Relaxed structures: Cmce Ga(001) on C2/c ZrMo2O8(20-1)

3 cells of Ga(001) on 1 of ZrMo2O8(20-1), with [010] along [1-12]; the film is strained by +2.4% and −0.9% in the plane and −0.3% along its normal. The learned potential PET-MAD placed the film on the substrate, for up to three pairs of terminations. DFT then relaxed up to 6 Å on each side of the interface, with the rest of the substrate held and the rest of the film rigid, and the same atoms of each slab alone.

The interface (Ga36Mo14O56Zr7), relaxed in r2SCAN+rVV10:
113
Lattice="7.6354 0 0 -3.5977 6.7347 0 0 0 46.08" pbc="T T F"
O 0.929 1.634 6.719
O 3.979 4.65 7.267
O 0.951 5.08 7.529
O 6.562 0.326 8.006
Mo 2.72 5.354 8.183
Mo 0.837 1.684 8.395
Zr -0.742 5.107 8.617
O -0.652 3.045 8.728
O 2.068 2.796 8.817
O -2.042 6.686 8.964
O 3.27 5.142 9.903
O 0.58 5.867 9.923
O 4.703 1.836 10.335
O -0.061 1.362 10.396
O -1.761 4.481 10.394
Mo 6.156 2.631 10.643
Zr -3.094 6.199 11.126
Mo 0.744 6.066 11.717
O 2.475 0.007 11.805
O 2.492 6.571 12.011
O 0.6 4.526 12.345
O -1.344 2.558 12.412
O 4.366 4.685 12.584
O 0.554 0.717 13.135
O 2.455 2.802 13.092
O 4.185 0.552 13.286
Mo 2.316 1.175 13.52
Zr 6.149 1.076 13.934
Mo 4.445 4.477 14.348
O 3.015 5.831 14.582
O 4.871 2.706 14.732
O -1.821 5.365 14.776
O 2.537 1.204 15.284
O -0.185 1.964 15.348
O 5.116 0.462 15.9
O 0.575 4.537 15.856
O 3.375 4.071 16.05
Mo 1.944 5.426 16.285
Zr 3.838 2.092 16.698
Mo 0.036 1.992 17.112
O 5.803 2.616 17.346
O -0.103 0.366 17.54
O 1.798 2.451 17.497
O 2.024 5.217 18.048
O 3.668 0.526 18.113
O -1.841 5.377 18.62
O 3.893 3.292 18.664
O -0.111 3.127 18.815
Mo -1.98 3.751 19.049
Zr 1.853 3.651 19.463
Mo 3.747 0.317 19.876
O 2.317 1.672 20.111
O 5.116 1.206 20.305
O 0.575 5.282 20.261
O -1.781 3.767 20.809
O 3.097 4.438 21.002
O -0.1 0.33 21.056
O 0.794 3.07 21.412
Mo 1.169 1.213 21.668
O -0.873 6.668 21.674
Zr -0.441 4.646 22.141
Mo 3.333 4.321 22.761
O -2.547 5.027 22.955
O 3.293 2.665 23.079
O 1.508 5.024 23.097
O -0.836 3.172 23.538
O 0.835 1.108 23.603
O 5.615 0.84 24.488
O -0.431 5.928 24.621
O 3.331 5.195 24.688
Zr -2.418 6.179 24.71
Mo 1.497 5.997 24.845
Mo -0.331 2.421 25.069
O 0.85 3.648 25.637
O 0.462 0.877 26.01
O 5.982 2.784 26.205
O 1.563 5.992 26.764
Ga 0.805 4.378 27.582
Ga 0.759 0.474 27.899
Ga 4.903 2.623 27.859
Ga -1.525 5.014 28.275
Ga 5.982 0.243 28.36
Ga 2.417 2.584 28.363
Ga 2.507 0.406 30.024
Ga -1.237 2.783 30.001
Ga 2.616 4.859 29.96
Ga 4.872 0.445 30.704
Ga 1.159 2.706 30.718
Ga -2.646 5.003 30.716
Ga 0.983 0.476 32.223
Ga 4.874 2.712 32.191
Ga 1.137 4.955 32.215
Ga 6.263 0.455 32.957
Ga 2.519 2.7 32.957
Ga -1.226 4.945 32.957
Ga 2.447 0.453 34.449
Ga -1.297 2.698 34.449
Ga 2.594 4.943 34.449
Ga 4.821 0.492 35.144
Ga 1.077 2.737 35.144
Ga 4.968 4.982 35.144
Ga 1.157 0.411 36.792
Ga 5.047 2.655 36.792
Ga 1.303 4.9 36.792
Ga 6.356 0.337 37.317
Ga 2.612 2.582 37.317
Ga -1.132 4.827 37.317
Ga 2.132 1.006 39.344
Ga 4.666 1.167 39.274
Ga -1.612 3.251 39.344
Ga 0.921 3.412 39.274
Ga 2.279 5.496 39.344
Ga -2.823 5.657 39.274

The strained slab of Cmce Ga(001) alone (Ga36), relaxed in r2SCAN+rVV10:
36
Lattice="7.6354 0 0 -3.5977 6.7347 0 0 0 25.6" pbc="T T F"
Ga 5.918 1.024 7.199
Ga 0.805 1.174 7.215
Ga 2.174 3.269 7.199
Ga 4.696 3.419 7.215
Ga -1.57 5.514 7.199
Ga 0.952 5.663 7.215
Ga 2.552 0.402 9.175
Ga -1.192 2.647 9.175
Ga 2.699 4.891 9.175
Ga 4.971 0.466 9.727
Ga 1.227 2.711 9.727
Ga -2.518 4.956 9.727
Ga 0.986 0.534 11.332
Ga 4.877 2.779 11.332
Ga 1.132 5.023 11.332
Ga 6.26 0.497 12.052
Ga 2.516 2.742 12.052
Ga -1.229 4.987 12.052
Ga 2.444 0.495 13.545
Ga -1.3 2.74 13.545
Ga 2.591 4.985 13.545
Ga 4.818 0.534 14.24
Ga 1.074 2.779 14.24
Ga -2.671 5.024 14.24
Ga 1.153 0.452 15.888
Ga 5.044 2.697 15.888
Ga 1.3 4.942 15.888
Ga 6.353 0.379 16.413
Ga 2.609 2.624 16.413
Ga -1.136 4.868 16.413
Ga 2.129 1.048 18.439
Ga 4.662 1.209 18.37
Ga -1.616 3.293 18.439
Ga 0.918 3.454 18.37
Ga 2.275 5.538 18.439
Ga -2.827 5.699 18.37
